Relaxed structures: Bi5SiS5

In Bi5SiS5, every Si atom was replaced by Ge or Sn. Each began in the structure of Bi5SiS5, and the atoms and the lattice relaxed within its symmetry.

Bi5SiS5 (C2/m), relaxed in r2SCAN (VASP):
{"group": "C2/m", "cell": {"a": 13.106, "b": 5.803, "c": 8.119, "beta": 107.87}, "sites": [["Bi", "2a", 0, 0, 0], ["Bi", "4i", 0.1529, 0.5, 0.3263], ["Bi", "4i", 0.1627, 0.5, 0.8309], ["S", "2d", 0, 0.5, 0.5], ["S", "4i", 0.1628, 0, 0.3205], ["S", "4i", 0.1776, 0, 0.8485], ["Si", "2b", 0, 0.5, 0]]}

Bi5SiS5 (C2/m), relaxed in PBEsol (GPAW):
{"group": "C2/m", "cell": {"a": 12.978, "b": 5.75, "c": 8.045, "beta": 108.12}, "sites": [["Bi", "2a", 0, 0, 0], ["Bi", "4i", 0.1558, 0.5, 0.3287], ["Bi", "4i", 0.1623, 0.5, 0.8298], ["S", "2d", 0, 0.5, 0.5], ["S", "4i", 0.1644, 0, 0.3236], ["S", "4i", 0.1762, 0, 0.8461], ["Si", "2b", 0, 0.5, 0]]}

Bi5SiS5 (C2/m), relaxed in LDA (VASP):
{"group": "C2/m", "cell": {"a": 12.911, "b": 5.727, "c": 8.005, "beta": 108.17}, "sites": [["Bi", "2a", 0, 0, 0], ["Bi", "4i", 0.1571, 0.5, 0.3299], ["Bi", "4i", 0.1621, 0.5, 0.829], ["S", "2d", 0, 0.5, 0.5], ["S", "4i", 0.1645, 0, 0.3251], ["S", "4i", 0.1756, 0, 0.8448], ["Si", "2b", 0, 0.5, 0]]}

Bi5GeS5 (C2/m), unstable to distortion according to a learned potential, relaxed in PBEsol (GPAW):
{"group": "C2/m", "cell": {"a": 12.993, "b": 5.78, "c": 8.071, "beta": 108.11}, "sites": [["Bi", "2a", 0, 0, 0], ["Bi", "4i", 0.1576, 0.5, 0.333], ["Bi", "4i", 0.1641, 0.5, 0.8284], ["Ge", "2b", 0, 0.5, 0], ["S", "2d", 0, 0.5, 0.5], ["S", "4i", 0.1642, 0, 0.3252], ["S", "4i", 0.1766, 0, 0.8467]]}

Bi5GeS5 (C2/m), unstable to distortion according to a learned potential, relaxed in LDA (VASP):
{"group": "C2/m", "cell": {"a": 12.924, "b": 5.756, "c": 8.028, "beta": 108.14}, "sites": [["Bi", "2a", 0, 0, 0], ["Bi", "4i", 0.1587, 0.5, 0.3338], ["Bi", "4i", 0.1638, 0.5, 0.8276], ["Ge", "2b", 0, 0.5, 0], ["S", "2d", 0, 0.5, 0.5], ["S", "4i", 0.1643, 0, 0.3266], ["S", "4i", 0.176, 0, 0.8455]]}

Bi5SnS5 (C2/m), unstable to distortion according to a learned potential, relaxed in PBEsol (GPAW):
{"group": "C2/m", "cell": {"a": 13.1, "b": 5.867, "c": 8.176, "beta": 107.7}, "sites": [["Bi", "2a", 0, 0, 0], ["Bi", "4i", 0.1601, 0.5, 0.3439], ["Bi", "4i", 0.1709, 0.5, 0.8241], ["S", "2d", 0, 0.5, 0.5], ["S", "4i", 0.1573, 0, 0.3226], ["S", "4i", 0.1803, 0, 0.8519], ["Sn", "2b", 0, 0.5, 0]]}

Bi5SnS5 (C2/m), unstable to distortion according to a learned potential, relaxed in LDA (VASP):
{"group": "C2/m", "cell": {"a": 13.029, "b": 5.84, "c": 8.13, "beta": 107.76}, "sites": [["Bi", "2a", 0, 0, 0], ["Bi", "4i", 0.1616, 0.5, 0.3442], ["Bi", "4i", 0.1702, 0.5, 0.8226], ["S", "2d", 0, 0.5, 0.5], ["S", "4i", 0.1574, 0, 0.3242], ["S", "4i", 0.1798, 0, 0.8508], ["Sn", "2b", 0, 0.5, 0]]}
